Relaxed point defects in BaGeTeO6 (P-6c2)

Each is one defect in a periodic cell, named by the atoms that it adds and removes. Nearby atoms may have rearranged, and its site needn't be the most stable one. Unless it was free, the lattice is the bulk crystal's, which may come from another functional.

Ba in place of one O atom (Ba9Ge8O47Te8, charge +4), loosely relaxed in r2SCAN:
72
Lattice="10.2184 0 0 5.1092 8.8494 0 0 0 11.6669" pbc="T T T"
Te 10.282 6.088 0.048
Ge 12.893 7.419 0.028
O 6.813 5.917 0.766
O 6.565 2.672 0.995
O 4.525 4.483 1.03
O 9.755 4.481 1.048
O 4.303 7.212 0.976
O 6.927 8.774 0.965
O 4.034 1.699 1.064
O 11.593 2.603 1.126
O 9.132 7.21 1.088
O 7.484 0.179 1.204
O 11.856 6.297 1.168
Ba 9.995 1.046 2.684
Ba 6.172 7.08 2.9
Ba 5.192 0.026 2.952
Ba 7.762 4.144 2.995
Ba 12.776 4.433 2.95
O 3.998 1.701 4.646
O 11.603 2.638 4.567
O 7.188 0.047 4.669
O 9.048 1.978 4.689
O 6.518 2.692 4.732
O 4.516 4.445 4.747
O 9.66 4.521 4.705
O 11.837 6.23 4.661
O 4.264 7.157 4.746
O 9.176 7.201 4.745
O 6.934 8.759 4.7
O 6.817 5.887 4.984
Te 2.413 1.459 5.713
Ge 4.973 2.904 5.804
Ge 10.141 3.054 5.828
Te 10.285 5.988 5.789
Ge 12.851 7.445 5.752
Te 7.569 1.527 5.861
Te 5.103 5.838 5.944
Ge 7.687 7.344 5.937
O 11.07 1.747 6.801
O 3.388 2.718 6.786
O 11.294 7.228 6.83
O 2.993 0.043 6.882
O 8.277 0.066 6.862
O 5.964 1.664 6.89
O 8.57 2.806 6.916
O 10.839 4.468 6.851
O 13.74 6.229 6.916
O 5.519 4.317 7.015
O 8.787 6.254 7
O 6.152 7.042 7.017
Ba 0.016 0.028 8.635
Ba 2.64 4.427 8.621
Ba 10.114 8.709 8.616
Ba 7.633 4.54 8.681
O 5.892 1.709 10.446
O 5.549 4.328 10.426
O 6.15 7.067 10.376
O 3.069 0.018 10.497
O 8.222 0.063 10.501
O 11.153 1.82 10.51
O 10.952 4.658 10.534
O 8.811 6.24 10.478
O 13.713 6.199 10.531
O 3.386 2.785 10.625
O 11.249 7.43 10.758
O 8.709 2.715 10.977
Te 7.405 1.451 11.47
Ge 10.424 3.225 11.476
Te 5.126 5.864 11.467
Ge 7.676 7.339 11.475
Te 2.484 1.429 11.623
Ge 4.939 2.988 11.639

Ba in place of one O atom (Ba9Ge8O47Te8, charge +3, atomic moments summing to 0.7 μB), relaxed in r2SCAN:
72
Lattice="10.2184 0 0 5.1092 8.8494 0 0 0 11.6669" pbc="T T T"
Ge 4.999 2.958 0.017
Te 10.241 6.046 0.014
Ge 12.821 7.433 0.051
O 6.771 5.934 0.812
O 9.654 4.421 0.944
O 4.481 4.467 1.048
O 4.25 7.195 1.039
O 6.891 8.79 0.961
O 3.979 1.726 1.118
O 11.496 2.587 1.052
O 6.549 2.731 1.115
O 11.792 6.219 1.148
O 9.101 7.169 1.088
O 7.281 0.047 1.22
Ba 9.741 0.977 2.516
Ba 5.158 0.021 2.927
Ba 12.751 4.393 2.921
Ba 6.205 7.156 2.928
Ba 7.793 4.216 2.974
O 7.194 0.066 4.645
O 11.663 2.638 4.61
O 4.036 1.702 4.674
O 9.108 1.946 4.661
O 6.555 2.735 4.72
O 9.712 4.51 4.694
O 11.861 6.231 4.669
O 4.272 7.18 4.749
O 9.189 7.178 4.748
O 4.508 4.46 4.754
O 6.992 8.748 4.752
O 6.818 5.903 4.988
Ge 12.849 7.464 5.746
Te 2.455 1.451 5.755
Te 7.604 1.551 5.826
Ge 5 2.923 5.8
Ge 10.194 3.038 5.813
Te 10.306 5.98 5.797
Te 5.106 5.86 5.942
Ge 7.713 7.345 5.964
O 8.281 0.083 6.843
O 11.1 1.733 6.828
O 3.433 2.711 6.82
O 10.883 4.464 6.847
O 11.288 7.256 6.825
O 3.059 0.034 6.918
O 6.013 1.7 6.877
O 8.608 2.825 6.873
O 13.745 6.254 6.922
O 5.52 4.34 7.015
O 8.798 6.219 6.995
O 6.161 7.058 7.026
Ba 10.181 0.026 8.671
Ba 2.674 4.427 8.651
Ba 7.61 4.525 8.686
Ba 10.191 8.804 8.684
O 11.212 1.819 10.417
O 6.099 7.079 10.42
O 3.086 0.003 10.528
O 5.555 4.344 10.471
O 10.954 4.659 10.489
O 8.752 6.222 10.471
O 8.237 0.031 10.573
O 6.015 1.712 10.59
O 3.462 2.738 10.614
O 8.73 2.803 10.562
O 13.679 6.19 10.573
O 11.208 7.374 10.725
Ge 10.353 3.195 11.335
Te 5.08 5.862 11.517
Ge 7.643 7.334 11.485
Te 2.478 1.443 11.618
Te 7.585 1.527 11.602

Ba in place of one O atom (Ba9Ge8O47Te8, charge +1, atomic moments summing to 0.9 μB), loosely relaxed in r2SCAN:
72
Lattice="10.2184 0 0 5.1092 8.8494 0 0 0 11.6669" pbc="T T T"
Ge 5.103 3.166 0.03
Te 4.954 6.02 0.011
Ge 7.636 7.381 0.145
Te 7.478 1.608 0.269
Ba 10.19 0.536 0.354
O 11.605 2.829 0.812
O 9.601 4.321 0.768
O 4.289 4.553 1.007
O 11.715 6.077 0.984
O 4.159 1.898 1.092
O 14.152 7.239 1.146
O 11.851 8.821 1.111
O 6.489 3.019 1.233
O 6.473 6.241 1.184
O 9.121 6.944 1.253
O 7.317 8.776 1.345
Ba 12.68 4.364 2.89
Ba 7.773 4.595 2.909
Ba 10.004 8.821 2.941
Ba 5.363 8.436 3.356
O 9.301 1.578 4.68
O 1.645 2.593 4.734
O 6.742 2.756 4.711
O 9.724 4.289 4.718
O 6.614 6.194 4.75
O 12.137 8.786 4.728
O 4.226 1.702 4.79
O 4.51 4.396 4.809
O 11.804 6.048 4.798
O 9.221 6.974 4.772
O 14.243 7.035 4.815
O 7.331 8.769 4.776
Te 7.686 1.437 5.743
Ge 10.292 2.826 5.789
Ge 5.181 2.951 5.828
Te 2.675 1.42 5.888
Te 10.232 5.764 5.872
Te 5.095 5.863 5.914
Ge 7.73 7.289 5.922
Ge 12.697 7.329 5.867
O 1.036 1.582 6.865
O 6.17 1.749 6.893
O 8.742 2.606 6.859
O 10.85 4.28 6.912
O 8.627 5.972 6.936
O 6.123 7.147 6.94
O 13.289 8.801 6.886
O 3.637 2.661 6.97
O 5.728 4.398 6.965
O 13.774 6.174 7.012
O 11.171 7.059 6.959
O 8.337 8.761 6.975
Ba 10.086 0.045 8.618
Ba 2.651 4.411 8.701
Ba 5.222 0.124 8.761
Ba 7.702 4.266 8.81
O 1.212 2.026 10.037
O 10.747 4.782 10.211
O 8.912 2.548 10.496
O 3.757 2.77 10.452
O 8.063 0.029 10.639
O 6.163 1.964 10.645
O 5.675 4.624 10.603
O 13.645 6.269 10.563
O 10.994 7.318 10.638
O 8.445 6.134 10.663
O 5.991 7.379 10.722
O 8.418 8.713 10.659
Ge 10.459 3.24 11.067
Te 2.758 1.531 11.514
Te 10.1 5.966 11.623
Ge 12.564 7.458 11.663

Te in place of one O atom (Ba8Ge8O47Te9, charge +2), loosely relaxed in r2SCAN:
72
Lattice="10.2184 0 0 5.1092 8.8494 0 0 0 11.6669" pbc="T T T"
Ge 12.768 7.346 0.028
Ge 5.113 2.897 0.062
Te 7.675 1.414 0.275
O 1.776 0.018 0.844
O 9.561 4.503 0.828
O 6.661 6.14 0.949
O 11.497 2.696 0.97
O 11.717 6.097 1.007
O 9.099 7.248 0.975
O 3.963 1.714 1.099
O 4.515 4.383 1.058
O 4.075 7.006 1.068
O 12.152 8.721 1.224
O 6.584 2.676 1.282
Te 9.849 1.982 2.562
Ba 12.784 4.464 2.918
Ba 7.665 4.563 2.91
Ba 5.686 7.778 2.916
Ba 10.149 8.847 2.945
O 9.247 1.667 4.626
O 4.136 1.74 4.727
O 6.677 2.749 4.703
O 11.794 2.733 4.74
O 12.139 8.82 4.729
O 9.639 4.395 4.754
O 4.524 4.451 4.781
O 6.669 6.131 4.831
O 11.789 6.12 4.767
O 9.185 7.099 4.754
O 14.305 7.123 4.809
O 7.135 8.822 4.765
Te 2.577 1.466 5.828
Te 7.62 1.459 5.767
Ge 5.108 2.97 5.809
Ge 10.26 2.963 5.838
Ge 12.74 7.373 5.844
Te 5.083 5.905 5.932
Te 10.21 5.89 5.851
Ge 7.678 7.368 5.917
O 8.686 2.668 6.818
O 8.217 0.01 6.88
O 11.195 1.694 6.88
O 6.1 1.76 6.89
O 3.568 2.701 6.908
O 10.792 4.403 6.935
O 11.19 7.155 6.922
O 8.26 8.845 6.939
O 5.659 4.405 6.973
O 8.643 6.119 6.954
O 13.735 6.189 6.995
O 6.108 7.154 6.978
Ba 10.141 0.022 8.721
Ba 5.138 0.087 8.719
Ba 2.616 4.389 8.675
Ba 7.68 4.36 8.721
O 11.28 1.942 10.325
O 10.756 4.659 10.31
O 3.042 0.029 10.417
O 8.623 6.257 10.413
O 6.022 7.076 10.441
O 13.686 6.113 10.532
O 3.605 2.724 10.568
O 5.709 4.323 10.572
O 11.217 7.321 10.587
O 8.363 0.008 10.798
O 6.168 1.648 10.766
O 8.697 2.63 10.762
Ge 10.311 3.227 11.294
Te 2.515 1.479 11.53
Ge 7.568 7.397 11.471
Te 5.061 5.826 11.556
Te 10.155 6.073 11.558

Te in place of one O atom (Ba8Ge8O47Te9, charge +4), loosely relaxed in r2SCAN:
72
Lattice="10.2184 0 0 5.1092 8.8494 0 0 0 11.6669" pbc="T T T"
Te 7.687 1.234 0.142
O 11.762 2.788 0.945
O 9.59 4.378 0.898
O 1.892 0.024 0.959
O 4.094 1.762 0.995
O 11.713 5.995 0.977
O 6.639 6.201 0.991
O 14.261 7.003 1.033
O 9.124 7.148 1.027
O 4.675 4.375 1.065
O 12.198 8.64 1.17
O 7.723 2.266 1.774
Te 9.541 2.25 2.786
Ba 5.47 8.036 2.947
Ba 10.096 8.841 2.943
Ba 2.614 4.494 2.951
Ba 7.632 4.808 2.986
O 9.152 1.297 4.445
O 6.715 2.737 4.635
O 1.994 0.052 4.747
O 4.112 1.815 4.659
O 11.665 2.745 4.707
O 4.572 4.476 4.731
O 9.126 7.118 4.736
O 11.727 6.071 4.814
O 6.593 6.275 4.778
O 14.211 7.085 4.771
O 11.988 8.764 4.758
O 9.571 4.413 4.852
Te 7.582 1.405 5.707
Te 2.585 1.529 5.796
Ge 5.137 3.011 5.76
Ge 12.69 7.346 5.845
Te 5.056 5.938 5.905
Te 10.139 5.955 5.881
Ge 7.619 7.446 5.896
Ge 10.316 3.08 5.976
O 8.713 2.594 6.72
O 3.584 2.781 6.841
O 13.32 8.847 6.83
O 3.144 0.06 6.906
O 1.049 1.805 6.942
O 6.101 1.785 6.851
O 5.711 4.445 6.909
O 6.06 7.209 6.946
O 11.151 7.181 6.945
O 8.571 6.208 6.962
O 13.715 6.189 6.985
O 10.689 4.501 7.058
Ba 10.161 0.033 8.644
Ba 7.735 4.348 8.645
Ba 2.574 4.419 8.623
Ba 5.108 0.091 8.673
O 10.686 4.556 10.315
O 11.249 1.795 10.413
O 3.529 2.671 10.413
O 5.674 4.395 10.477
O 3.483 6.032 10.523
O 8.562 6.17 10.478
O 6.035 7.167 10.478
O 8.224 8.839 10.481
O 11.159 7.231 10.571
O 13.36 8.739 10.639
O 6.178 1.844 10.925
O 8.789 2.462 10.907
Ge 10.421 3.146 11.391
Ge 4.903 3.034 11.523
Te 5.104 5.897 11.544
Ge 7.603 7.4 11.532
Te 2.535 1.446 11.558
Te 10.118 5.968 11.567
Ge 12.722 7.189 11.631

Te in place of one O atom (Ba8Ge8O47Te9, charge +6), loosely relaxed in r2SCAN:
72
Lattice="10.2184 0 0 5.1092 8.8494 0 0 0 11.6669" pbc="T T T"
Ge 10.139 3.017 0.022
Te 10.088 5.922 0.005
Te 2.434 1.477 0.065
O 6.61 6.223 0.989
O 14.228 6.949 1.046
O 4.043 1.816 1.065
O 4.836 4.338 1.078
O 9.458 4.411 1.135
O 11.662 6.098 1.094
O 9.126 7.184 1.05
O 7.029 8.842 1.115
O 12.232 8.757 1.08
O 9.08 1.773 1.247
O 11.654 2.769 1.219
Ba 2.902 4.765 2.823
Ba 10.146 8.818 2.84
Ba 7.153 4.561 2.852
Ba 5.141 8.403 2.869
Te 10.192 2.997 3.283
O 9.408 1.746 4.604
O 11.652 2.921 4.562
O 9.495 4.287 4.593
O 1.924 0.096 4.707
O 4.136 1.757 4.662
O 6.72 2.657 4.697
O 4.686 4.396 4.659
O 11.686 6.076 4.704
O 6.586 6.277 4.656
O 14.215 6.974 4.661
O 9.131 7.17 4.661
O 12.201 8.774 4.651
Te 7.539 1.359 5.806
Te 2.66 1.451 5.804
Ge 5.136 2.972 5.791
Te 5.086 5.884 5.838
Te 10.142 6.037 5.794
Ge 12.748 7.302 5.783
Ge 7.578 7.411 5.776
Ge 10.16 2.959 6.061
O 1.069 1.799 6.848
O 3.529 2.801 6.812
O 8.547 6.132 6.812
O 13.397 8.786 6.809
O 6.011 1.665 6.874
O 8.597 2.588 6.872
O 5.718 4.406 6.883
O 10.631 4.497 6.863
O 13.71 6.095 6.884
O 6.055 7.173 6.872
O 11.177 7.198 6.869
O 8.244 8.827 6.88
Ba 0.05 0.025 8.684
Ba 7.653 4.452 8.725
Ba 12.65 4.464 8.693
Ba 10.158 8.843 8.8
O 5.568 4.369 10.421
O 3.345 2.729 10.532
O 8.56 6.173 10.542
O 6.046 7.162 10.478
O 13.347 8.676 10.491
O 3.023 0.062 10.572
O 8.603 2.642 10.622
O 10.668 4.417 10.613
O 13.668 6.007 10.559
O 11.146 7.107 10.573
O 11.042 1.702 10.727
O 6.114 1.791 10.995
Ge 4.847 3.006 11.498
Te 5.104 5.892 11.515
Te 7.806 1.239 11.606
Ge 12.685 7.197 11.63
Ge 7.606 7.424 11.598

Te in place of one O atom (Ba8Ge8O47Te9, charge -2), loosely relaxed in r2SCAN:
72
Lattice="10.2184 0 0 5.1092 8.8494 0 0 0 11.6669" pbc="T T T"
Ge 5.223 2.982 0.014
Te 7.722 1.351 0.081
O 1.919 3.168 0.587
O 9.327 4.573 0.849
O 1.918 0.171 0.915
O 11.65 6.021 0.927
O 9.131 7.297 0.949
O 11.879 8.62 0.939
O 4.148 1.729 1.007
O 14.188 7.141 1.008
O 4.525 4.469 1.07
O 6.596 6.321 1.068
O 6.561 2.729 1.224
Te 9.848 2.153 2.261
Ba 5.115 0.033 2.857
Ba 12.699 4.365 2.853
Ba 7.559 4.469 2.859
Ba 5.505 8.078 2.924
O 2.005 0.016 4.847
O 4.174 1.701 4.798
O 6.752 2.687 4.767
O 9.568 4.334 4.824
O 4.566 4.39 4.789
O 11.736 6.074 4.782
O 6.628 6.188 4.805
O 9.169 7.108 4.771
O 14.261 7.069 4.833
O 12.162 8.786 4.786
O 9.39 1.505 4.937
O 1.646 2.794 4.915
Te 7.714 1.402 5.852
Te 2.617 1.49 5.929
Ge 5.184 2.933 5.853
Ge 10.249 2.897 5.919
Te 10.145 5.846 5.863
Te 5.078 5.869 5.936
Ge 12.699 7.307 5.883
Ge 7.643 7.38 5.929
O 6.144 1.71 6.929
O 11.138 7.104 6.939
O 1.069 1.739 7.047
O 8.688 2.63 6.987
O 3.662 2.696 6.996
O 5.752 4.398 6.96
O 10.735 4.399 6.991
O 8.572 6.097 6.953
O 13.694 6.053 6.981
O 6.048 7.172 6.981
O 13.274 8.748 6.979
O 8.293 8.821 6.986
Ba 5.211 0.112 8.81
Ba 10.09 0.121 8.817
Ba 7.744 4.3 8.847
Ba 12.693 4.321 8.805
O 3.126 0.054 10.435
O 1.133 1.844 10.362
O 8.855 2.535 10.4
O 3.825 2.677 10.392
O 10.588 4.505 10.384
O 8.474 6.283 10.437
O 11.108 7.072 10.403
O 13.17 8.66 10.427
O 13.689 6.025 10.531
O 6.236 1.819 10.584
O 5.791 4.494 10.62
O 5.966 7.252 10.551
Te 2.657 1.605 11.485
Ge 10.264 3.02 11.502
Te 10.042 5.971 11.526
Ge 7.573 7.519 11.543
Te 5.04 5.936 11.618
Ge 12.626 7.29 11.552

Te in place of one O atom (Ba8Ge8O47Te9, charge +3, atomic moments summing to 0.7 μB), loosely relaxed in r2SCAN:
72
Lattice="10.2184 0 0 5.1092 8.8494 0 0 0 11.6669" pbc="T T T"
Te 8.021 1.148 0.124
O 11.692 2.748 0.769
O 9.481 4.154 0.775
O 1.874 0.052 0.935
O 4.073 1.78 1.039
O 11.608 5.907 1.012
O 6.526 6.271 1.047
O 4.74 4.337 1.117
O 9.045 7.006 1.103
O 14.157 6.955 1.073
O 12.123 8.609 1.101
O 7.911 2.315 2.372
Te 9.673 2.515 2.858
Ba 2.65 4.471 2.896
Ba 5.367 8.167 2.915
Ba 10.167 8.818 2.879
Ba 7.408 4.804 2.957
O 2 0.06 4.726
O 7.014 0.051 4.7
O 9.348 1.683 4.652
O 4.172 1.803 4.696
O 11.786 2.8 4.738
O 11.711 6.153 4.717
O 9.103 7.097 4.674
O 6.714 2.859 4.777
O 9.565 4.364 4.763
O 4.556 4.505 4.76
O 6.533 6.327 4.765
O 14.206 7.142 4.78
Te 2.616 1.518 5.796
Te 7.595 1.503 5.791
Ge 5.122 3.039 5.824
Te 10.134 5.934 5.801
Ge 12.661 7.408 5.811
Ge 10.297 3 5.922
Te 5.025 5.98 5.93
Ge 7.623 7.443 5.872
O 8.719 2.646 6.844
O 3.196 0.032 6.881
O 8.17 0.025 6.855
O 1.049 1.759 6.91
O 6.095 1.816 6.927
O 3.58 2.762 6.88
O 10.751 4.49 6.931
O 8.556 6.139 6.881
O 11.098 7.221 6.858
O 5.638 4.495 6.969
O 13.66 6.227 6.971
O 6.061 7.235 6.955
Ba 2.585 4.387 8.64
Ba 10.099 0.059 8.676
Ba 7.692 4.338 8.696
Ba 5.191 0.084 8.755
O 1.229 1.781 10.209
O 8.902 2.385 10.324
O 10.69 4.571 10.261
O 3.709 2.594 10.397
O 5.663 4.426 10.51
O 8.449 6.077 10.549
O 5.964 7.188 10.519
O 13.198 8.596 10.502
O 8.311 8.762 10.54
O 13.605 5.947 10.591
O 11.013 7.141 10.605
O 6.389 1.906 11.141
Ge 10.379 3.029 11.109
Te 2.599 1.44 11.513
Ge 5.033 2.992 11.576
Te 10.031 5.848 11.598
Te 5.024 5.895 11.568
Ge 12.582 7.182 11.648
Ge 7.558 7.378 11.576

Te in place of one O atom (Ba8Ge8O47Te9, charge +1, atomic moments summing to 0.7 μB), loosely relaxed in r2SCAN:
72
Lattice="10.2184 0 0 5.1092 8.8494 0 0 0 11.6669" pbc="T T T"
Ge 5.124 2.9 0.097
Te 7.722 1.413 0.231
O 9.494 4.421 0.747
O 1.758 0.023 0.83
O 11.495 2.707 0.873
O 11.679 6.054 0.994
O 6.622 6.153 0.97
O 14.256 7.032 1.049
O 9.075 7.187 1
O 3.931 1.722 1.121
O 4.471 4.401 1.066
O 12.107 8.696 1.156
O 6.514 2.658 1.317
Te 9.852 2.035 2.699
Ba 5.082 0.016 2.907
Ba 12.741 4.422 2.886
Ba 7.663 4.52 2.862
Ba 5.655 7.841 2.888
O 7.079 0.003 4.73
O 9.357 1.673 4.747
O 6.73 2.757 4.727
O 2.004 0.007 4.798
O 4.163 1.727 4.755
O 1.638 2.801 4.848
O 4.54 4.435 4.771
O 9.633 4.399 4.805
O 11.775 6.136 4.759
O 6.665 6.151 4.809
O 9.181 7.124 4.753
O 14.299 7.115 4.794
Te 7.669 1.472 5.803
Ge 5.144 2.963 5.816
Ge 12.741 7.378 5.837
Te 2.605 1.478 5.875
Ge 10.296 2.994 5.922
Te 5.084 5.902 5.918
Te 10.2 5.914 5.859
Ge 7.668 7.383 5.915
O 6.137 1.761 6.906
O 3.633 2.685 6.949
O 8.711 2.674 6.885
O 11.185 7.193 6.907
O 13.347 8.846 6.892
O 1.028 1.732 6.962
O 5.679 4.413 6.96
O 10.801 4.459 6.982
O 8.629 6.133 6.951
O 13.724 6.166 6.971
O 6.089 7.164 6.967
O 8.277 8.838 6.957
Ba 2.636 4.363 8.7
Ba 7.663 4.368 8.75
Ba 10.12 0.041 8.763
Ba 5.161 0.112 8.762
O 1.132 1.924 10.237
O 10.766 4.657 10.28
O 3.077 0.01 10.445
O 8.579 6.236 10.421
O 8.769 2.59 10.472
O 13.657 6.077 10.531
O 5.999 7.084 10.452
O 3.645 2.703 10.567
O 5.706 4.343 10.595
O 11.148 7.276 10.575
O 13.358 8.787 10.676
O 6.176 1.686 10.758
Ge 10.293 3.174 11.18
Te 2.515 1.488 11.52
Ge 7.552 7.393 11.486
Te 5.026 5.835 11.565
Te 10.117 6.016 11.55
Ge 12.713 7.339 11.662

Te in place of one O atom (Ba8Ge8O47Te9, charge +5, atomic moments summing to 0.7 μB), loosely relaxed in r2SCAN:
72
Lattice="10.2184 0 0 5.1092 8.8494 0 0 0 11.6669" pbc="T T T"
Te 2.43 1.455 0.041
O 4.028 1.807 1.049
O 6.658 6.163 0.987
O 9.153 7.189 1.05
O 12.228 8.751 1.044
O 9.056 1.788 1.144
O 4.834 4.322 1.081
O 9.458 4.39 1.133
O 11.673 6.069 1.08
O 4.052 6.989 1.059
O 6.994 8.839 1.11
O 11.627 2.778 1.166
Ba 7.154 4.465 2.908
Ba 3.071 5.023 2.869
Ba 5.029 8.682 2.943
Ba 10.158 8.838 2.887
Te 10.503 3.464 3.077
O 11.643 2.851 4.631
O 9.479 4.357 4.585
O 1.919 0.078 4.696
O 4.111 1.76 4.668
O 6.685 2.624 4.727
O 4.709 4.385 4.691
O 11.696 6.061 4.711
O 6.619 6.242 4.685
O 14.244 6.996 4.688
O 9.157 7.174 4.675
O 12.191 8.75 4.703
O 9.262 1.662 4.804
Te 7.603 1.363 5.833
Te 2.599 1.492 5.78
Ge 5.14 2.929 5.819
Te 10.129 5.967 5.781
Ge 12.735 7.299 5.821
Ge 7.599 7.429 5.772
Te 5.111 5.878 5.859
Ge 10.091 2.874 5.984
O 3.526 2.791 6.823
O 10.599 4.42 6.825
O 8.552 6.153 6.826
O 3.117 0.009 6.861
O 6.021 1.639 6.89
O 1.047 1.794 6.878
O 5.712 4.392 6.91
O 13.723 6.074 6.887
O 11.172 7.102 6.896
O 6.071 7.171 6.884
O 13.328 8.747 6.898
O 8.578 2.599 6.984
Ba 0.042 0.023 8.648
Ba 12.616 4.452 8.648
Ba 7.656 4.464 8.695
Ba 10.151 8.811 8.73
O 5.575 4.364 10.424
O 8.578 2.616 10.529
O 3.319 2.736 10.524
O 8.567 6.175 10.545
O 6.048 7.167 10.493
O 13.347 8.647 10.459
O 3.039 0.04 10.576
O 10.636 4.411 10.595
O 3.464 5.969 10.587
O 11.173 7.093 10.557
O 11.047 1.685 10.688
O 6.078 1.773 10.963
Te 7.78 1.225 11.539
Ge 4.826 3.006 11.482
Te 5.13 5.886 11.535
Ge 10.098 2.98 11.612
Ge 12.712 7.186 11.628
Ge 7.607 7.415 11.62
Te 10.102 5.934 11.652

Te in place of one O atom (Ba8Ge8O47Te9, charge -1, atomic moments summing to 0.7 μB), relaxed in r2SCAN:
72
Lattice="10.2184 0 0 5.1092 8.8494 0 0 0 11.6669" pbc="T T T"
Te 7.638 1.423 0.041
O 1.805 3.041 0.785
O 11.906 8.698 0.933
O 1.942 0.116 0.962
O 4.141 1.734 1.007
O 4.496 4.482 1.035
O 9.509 4.557 0.975
O 11.728 6.089 0.96
O 6.621 6.261 1.039
O 14.238 7.169 0.995
O 9.161 7.272 0.979
O 6.557 2.777 1.127
Te 9.551 1.915 2.168
Ba 5.124 0.027 2.885
Ba 12.735 4.416 2.886
Ba 7.571 4.48 2.884
Ba 5.599 7.964 2.942
O 2.025 0.001 4.822
O 4.173 1.707 4.775
O 1.616 2.749 4.834
O 6.748 2.688 4.765
O 9.593 4.331 4.773
O 4.575 4.399 4.775
O 11.754 6.083 4.766
O 6.648 6.167 4.812
O 9.179 7.099 4.754
O 14.273 7.073 4.825
O 12.156 8.788 4.796
O 9.366 1.504 4.923
Ge 5.177 2.934 5.841
Te 10.165 5.84 5.837
Te 7.703 1.405 5.862
Te 2.612 1.487 5.893
Ge 10.24 2.886 5.881
Te 5.085 5.873 5.931
Ge 12.711 7.316 5.881
Ge 7.662 7.377 5.92
O 6.127 1.713 6.93
O 10.747 4.383 6.947
O 8.597 6.095 6.937
O 11.151 7.086 6.933
O 1.066 1.74 7.009
O 8.687 2.643 6.977
O 3.635 2.713 6.958
O 5.737 4.396 6.956
O 13.708 6.071 6.979
O 6.071 7.162 6.976
O 8.288 8.828 6.97
O 13.275 8.755 6.99
Ba 5.177 0.073 8.769
Ba 10.138 0.091 8.777
Ba 7.721 4.339 8.806
Ba 12.694 4.367 8.765
O 3.692 2.72 10.438
O 10.654 4.491 10.446
O 11.151 7.105 10.432
O 3.11 0.053 10.461
O 6.154 1.817 10.536
O 11.267 1.818 10.459
O 8.757 2.653 10.531
O 13.702 6.103 10.501
O 8.539 6.236 10.488
O 6.022 7.231 10.533
O 13.24 8.76 10.471
O 5.729 4.487 10.561
Te 2.608 1.575 11.542
Ge 5.148 3.001 11.636
Ge 10.258 3.042 11.58
Te 5.048 5.944 11.586
Te 10.121 5.975 11.569
Ge 12.677 7.351 11.561
Ge 7.609 7.482 11.557

Te in place of one Ba atom (Ba7Ge8O48Te9, charge +4, atomic moments summing to 1.7 μB), loosely relaxed in r2SCAN:
72
Lattice="10.2184 0 0 5.1092 8.8494 0 0 0 11.6669" pbc="T T T"
Te 7.661 1.466 0.015
Ge 10.236 2.954 0.007
Ge 12.746 7.38 0.01
O 4.132 1.721 1.07
O 6.662 2.714 1.079
O 11.792 2.732 1.071
O 4.543 4.414 1.072
O 9.662 4.411 1.089
O 6.689 6.125 1.066
O 11.781 6.153 1.093
O 9.203 7.121 1.09
O 7.116 8.84 1.148
O 12.186 8.836 1.085
O 9.235 1.738 1.158
O 14.311 7.108 1.159
Ba 7.678 4.436 2.854
Ba 12.763 4.425 2.856
Ba 10.223 8.833 2.854
Te 10.218 0.002 3.675
O 1.665 0.035 4.636
O 9.36 1.426 4.646
O 4.309 7.394 4.647
O 4.076 1.739 4.678
O 6.68 2.659 4.682
O 11.749 2.753 4.72
O 9.652 4.392 4.743
O 4.581 4.456 4.681
O 6.732 6.15 4.722
O 11.81 6.16 4.744
O 9.202 7.141 4.744
O 12.182 8.797 4.722
Te 7.586 1.423 5.817
Te 2.551 1.568 5.811
Ge 5.111 2.95 5.78
Te 5.198 5.859 5.817
Te 10.222 5.896 5.822
Ge 10.282 3.022 5.863
Ge 7.701 7.28 5.867
Ge 12.68 7.392 5.865
O 8.679 2.678 6.725
O 13.782 6.175 6.725
O 8.205 8.844 6.719
O 6.049 1.704 6.885
O 11.199 1.725 6.892
O 3.56 2.76 6.881
O 5.721 4.387 6.885
O 10.816 4.436 6.937
O 8.662 6.114 6.939
O 6.121 7.14 6.897
O 11.189 7.142 6.938
O 13.341 8.832 6.898
Ba 10.219 0.004 8.785
Ba 7.712 4.347 8.784
Ba 2.592 4.491 8.785
Ba 10.147 8.845 8.785
O 6.111 1.707 10.564
O 11.184 1.685 10.605
O 3.561 2.71 10.55
O 8.683 2.693 10.618
O 5.688 4.412 10.551
O 10.797 4.405 10.561
O 8.643 6.136 10.557
O 13.753 6.159 10.625
O 11.213 7.149 10.57
O 6.087 7.176 10.603
O 8.224 8.829 10.621
O 13.4 8.828 10.622
Ge 5.119 2.944 11.631
Te 10.216 5.896 11.642
Te 2.564 1.498 11.657
Te 5.129 5.884 11.653
Ge 7.66 7.343 11.662
